Relaxed surfaces of ZnAlCu2GaSe5 (P1)

Miller indices refer to the conventional cell with roughly a = 6.8 Å, b = 6.8 Å, c = 5.6 Å, alpha = 65.9°, beta = 65.9°, gamma = 80.4°. A slab's termination, or an adsorbate's site, needn't be the most stable one. Unless it was free, the lattice is the bulk crystal's, which may come from another functional.

A (111) slab (6 Al, 12 Cu, 6 Ga, 30 Se and 6 Zn atoms), relaxed in r2SCAN with the first 24 atoms held:
60
Lattice="6.8762 0 0 2.2302 13.4989 0 0 0 28.3301" pbc="T T F"
Se 6.878 0.034 11.539
Se 7.993 6.784 11.539
Cu 2.284 0.801 11.8
Cu 3.399 7.55 11.8
Se 2.283 3.119 12.511
Se 3.398 9.868 12.511
Zn 4.63 3.928 12.846
Zn 5.746 10.677 12.846
Se 4.588 6.269 13.44
Se 5.703 13.018 13.44
Cu 5.753 0.228 13.668
Cu 6.868 6.977 13.668
Se 5.756 2.509 14.443
Se 6.872 9.258 14.443
Al 1.106 3.285 14.629
Al 2.222 10.035 14.629
Se 1.125 5.616 15.332
Se 2.24 12.365 15.332
Ga 3.44 6.419 15.523
Ga 4.555 13.168 15.523
Se 2.293 1.981 16.269
Se 3.408 8.73 16.269
Cu 4.575 2.747 16.53
Cu 5.69 9.496 16.53
Se 6.713 1.411 7.628
Se 7.804 7.961 7.604
Cu 2.547 12.758 7.992
Zn 2.984 8.466 8.491
Zn 1.967 2.042 8.566
Se 2.214 4.387 8.62
Se 3.492 10.874 8.751
Cu 4.27 4.981 9.513
Cu 5.497 11.782 9.528
Se 3.487 0.583 9.673
Se 4.623 7.291 9.713
Al 6.905 8.011 9.726
Al 5.751 1.323 9.81
Se 5.773 3.614 10.651
Se 6.899 10.322 10.656
Ga 1.2 4.511 10.764
Ga 2.275 11.232 10.814
Se 4.56 5.088 17.226
Se 5.697 11.825 17.247
Zn 8.001 12.681 17.528
Zn 6.932 5.763 17.612
Se 5.867 1.491 18.15
Se 6.936 8.186 18.137
Cu 1.345 2.257 18.532
Cu 2.398 8.867 18.504
Se 2.44 11.243 18.99
Se 1.137 4.505 19.307
Al 3.364 5.24 19.367
Al 4.624 12.133 19.411
Ga 4.211 2.041 19.722
Ga 5.262 8.611 19.701
Se 2.27 0.825 20.283
Se 3.302 7.502 20.263
Cu 7.558 11.025 20.347
Se 4.586 3.969 20.929
Se 5.484 10.587 21.074

A (111) slab (3 Al, 6 Cu, 3 Ga, 15 Se and 3 Zn atoms), relaxed in r2SCAN with the first 12 atoms held:
30
Lattice="6.8409 0 0 -1.1209 6.7842 0 0 0 28.0689" pbc="T T F"
Se 5.686 6.78 11.539
Cu 5.679 2.123 11.8
Se 3.392 1.744 12.511
Zn 2.211 3.928 12.846
Se -0.092 3.504 13.44
Cu 5.678 5.639 13.668
Se 3.427 5.27 14.443
Al 3.419 0.556 14.629
Se 1.117 0.194 15.332
Ga -0.053 2.347 15.523
Se 4.513 1.939 16.269
Cu 3.385 4.066 16.53
Se 4.365 6.305 7.543
Cu 0.678 0.369 7.916
Zn 4.724 1.575 8.454
Se 2.327 1.665 8.703
Cu 1.171 3.54 9.476
Se 5.717 3.341 9.652
Al 4.632 5.471 9.801
Se 2.362 5.144 10.619
Ga 2.223 0.452 10.851
Se 1.087 3.676 17.182
Zn -0.029 5.852 17.691
Se 4.458 5.519 18.104
Cu 4.436 0.888 18.553
Se 2.22 0.41 19.263
Al 1.101 2.477 19.366
Ga 4.198 3.806 19.719
Se 5.714 2.091 20.196
Se 2.198 3.91 20.868

A (010) slab (2 Al, 4 Cu, 2 Ga, 10 Se and 2 Zn atoms), relaxed in r2SCAN with the first 8 atoms held:
20
Lattice="5.6045 0 0 2.7936 6.2754 0 0 0 26.0553" pbc="T T F"
Se 7.031 5.598 10.929
Cu 5.598 1.227 11.503
Se 4.179 3.092 12.112
Cu 5.583 4.953 12.744
Se 1.419 0.563 13.312
Ga 2.759 2.421 13.966
Se 6.978 4.337 14.636
Zn 2.916 6.21 15.25
Se 4.331 0.515 7.03
Ga 5.227 2.175 8.293
Se 4.144 4.301 8.332
Zn 5.794 6.085 8.885
Se 1.519 1.797 9.682
Al 2.79 3.798 10.279
Se 4.23 1.859 15.855
Al 5.652 3.739 16.628
Se 4.321 5.66 17.17
Cu 2.458 1.688 17.384
Cu 2.699 4.284 17.988
Se 6.597 2.972 18.646

A (302) slab (6 Al, 12 Cu, 6 Ga, 30 Se and 6 Zn atoms), relaxed in r2SCAN with the first 20 atoms held:
60
Lattice="6.843 0 0 -2.1826 16.1813 0 0 0 24.1743" pbc="T T F"
Ga 2.247 3.224 11.035
Se 2.281 0.767 11.056
Se 4.58 4.016 11.079
Se 0.098 7.272 11.075
Al 0.064 9.636 11.059
Se 2.317 10.486 11.064
Cu 2.352 12.907 11.08
Se 4.589 13.767 11.099
Cu 4.641 16.165 11.055
Zn 4.647 6.52 11.157
Al 5.725 3.159 13.042
Se 1.135 4.009 13.047
Cu 3.46 9.688 13.037
Se -1.083 10.471 13.038
Ga -1.117 12.928 13.018
Zn 3.465 0.042 13.139
Se 5.759 0.794 13.058
Cu 1.17 6.43 13.063
Se 3.407 7.29 13.081
Se 1.216 13.72 13.062
Se 0.093 7.18 6.692
Se 4.663 4.057 6.849
Se 2.443 10.419 6.991
Se 4.711 13.695 6.973
Se 2.33 0.773 7.128
Cu 0.457 9.301 7.63
Zn 2.653 3.159 7.682
Al 5.08 6.243 7.654
Cu 2.737 12.648 7.66
Ga -1.933 15.862 7.734
Cu 5.643 3.406 8.943
Cu 0.856 6.655 8.866
Ga 3.405 9.721 8.993
Se 5.645 0.919 9.127
Se 3.423 7.205 9.092
Se -1.062 10.449 9.082
Zn -1.102 12.942 9.102
Se 1.223 13.729 9.119
Al 1.271 16.07 9.088
Se 1.099 4.158 9.153
Se 4.553 4.005 14.973
Ga 4.597 6.505 14.994
Se 0.024 7.339 14.99
Se 2.337 10.489 15.003
Se 4.611 13.737 15.03
Se 2.194 0.858 15.075
Al 2.356 12.845 15.062
Cu 6.69 0.011 15.201
Cu 2.171 3.322 15.173
Zn -0.017 10.012 15.344
Al 1.516 6.036 16.256
Ga 1.616 15.949 16.43
Zn 6.055 2.915 16.525
Cu 3.859 9.516 16.507
Cu -0.787 12.538 16.524
Se 3.457 7.152 16.992
Se 1.284 13.681 17.039
Se 5.748 0.714 17.326
Se 1.198 3.98 17.281
Se -1.048 10.406 17.4

A (001) slab (6 Al, 12 Cu, 6 Ga, 30 Se and 6 Zn atoms), relaxed in r2SCAN with the first 24 atoms held:
60
Lattice="6.8691 0 0 2.2225 13.5043 0 0 0 28.339" pbc="T T F"
Se 1.12 6.73 11.558
Se 2.232 13.483 11.558
Cu 5.718 5.946 11.803
Cu 6.829 12.698 11.803
Se 5.714 3.616 12.491
Se 6.825 10.368 12.491
Zn 3.375 2.801 12.854
Zn 4.486 9.553 12.854
Se 3.429 0.467 13.475
Se 4.54 7.219 13.475
Cu 2.247 6.51 13.69
Cu 3.358 13.262 13.69
Se 2.274 4.238 14.453
Se 3.385 10.99 14.453
Ga 6.9 3.455 14.637
Ga 8.011 10.207 14.637
Se 6.858 1.097 15.353
Se 7.969 7.85 15.353
Al 4.567 0.314 15.542
Al 5.678 7.066 15.542
Se 5.71 4.778 16.291
Se 6.821 11.53 16.291
Cu 3.438 3.993 16.536
Cu 4.55 10.745 16.536
Se 1.296 5.358 7.618
Se 2.422 12.27 7.576
Cu 7.662 7.5 8.007
Zn 7.231 11.78 8.47
Se 5.811 2.354 8.643
Zn 6.051 4.699 8.563
Se 6.726 9.381 8.786
Cu 3.755 1.762 9.545
Cu 4.718 8.456 9.558
Se 4.539 6.16 9.681
Ga 3.318 12.253 9.719
Se 5.624 12.965 9.722
Ga 2.259 5.417 9.828
Se 2.212 3.098 10.669
Se 3.302 9.907 10.679
Al 6.796 2.233 10.779
Al 7.944 9.009 10.819
Se 3.454 1.633 17.213
Se 4.552 8.4 17.235
Zn 2.255 7.537 17.524
Zn 1.092 0.949 17.618
Se 2.145 5.243 18.182
Se 3.29 12.04 18.179
Cu 6.598 4.464 18.573
Cu 7.744 11.359 18.558
Se 7.831 8.99 18.984
Se 6.896 2.226 19.318
Ga 4.658 1.469 19.394
Ga 5.641 8.062 19.423
Al 3.876 4.621 19.624
Al 5.052 11.531 19.603
Se 5.735 5.878 20.328
Se 6.906 12.72 20.319
Cu 2.678 9.273 20.379
Se 3.416 2.786 20.919
Se 4.78 9.656 21.065

A (-122) slab (6 Al, 12 Cu, 6 Ga, 30 Se and 6 Zn atoms), relaxed in r2SCAN with the first 20 atoms held:
60
Lattice="6.8409 0 0 -2.2016 16.1633 0 0 0 24.1882" pbc="T T F"
Al 1.218 6.471 11.041
Ga 3.414 0.073 11.056
Se 3.375 2.456 11.074
Se 5.756 5.68 11.06
Se 1.19 8.899 11.07
Cu 3.477 9.704 11.062
Se 3.519 12.113 11.12
Cu -1.07 12.97 11.073
Se -1.063 15.386 11.055
Zn 5.677 3.18 11.162
Cu 0.011 0.011 13.047
Se 2.311 5.693 13.04
Ga 4.587 6.544 13.041
Se 0.088 12.151 13.045
Al 2.391 12.941 13.026
Se 0.053 2.42 13.105
Cu 2.304 3.277 13.058
Se 4.547 8.926 13.06
Zn 0.009 9.651 13.148
Se 2.363 15.369 13.055
Se 3.373 2.521 6.733
Se 5.673 5.667 6.851
Se 3.4 12.151 6.972
Se -1.181 15.465 6.992
Se 1.167 8.931 7.112
Cu 3.001 0.411 7.639
Ga 5.306 3.431 7.579
Zn 0.842 6.553 7.694
Cu -1.468 13.243 7.677
Al 3.188 10.02 7.771
Cu 2.525 3.035 8.892
Cu 4.691 6.331 8.938
Al -2.122 16.145 8.989
Se 0.063 2.463 9.112
Se 4.653 8.791 9.123
Ga 0.01 9.839 9.092
Se 0.054 12.194 9.114
Zn 2.402 12.929 9.094
Se 2.367 15.422 9.062
Se 2.379 5.561 9.18
Se 3.47 2.364 14.981
Al 5.731 3.202 15.012
Se 5.77 5.665 14.997
Se 3.491 12.136 15.023
Se -1.064 15.411 15.008
Se 1.269 8.881 15.107
Ga -1.079 13.041 15.067
Cu 1.282 6.438 15.154
Cu 3.703 9.701 15.221
Zn 1.297 15.863 15.351
Ga 1.996 3.585 16.371
Al -0.393 9.935 16.389
Cu 6.441 0.182 16.511
Zn 4.257 6.742 16.54
Cu 2.061 13.309 16.53
Se -0.022 2.515 17.015
Se -0.027 12.161 17.057
Se 2.239 5.725 17.26
Se 4.569 8.943 17.352
Se 2.312 15.442 17.411
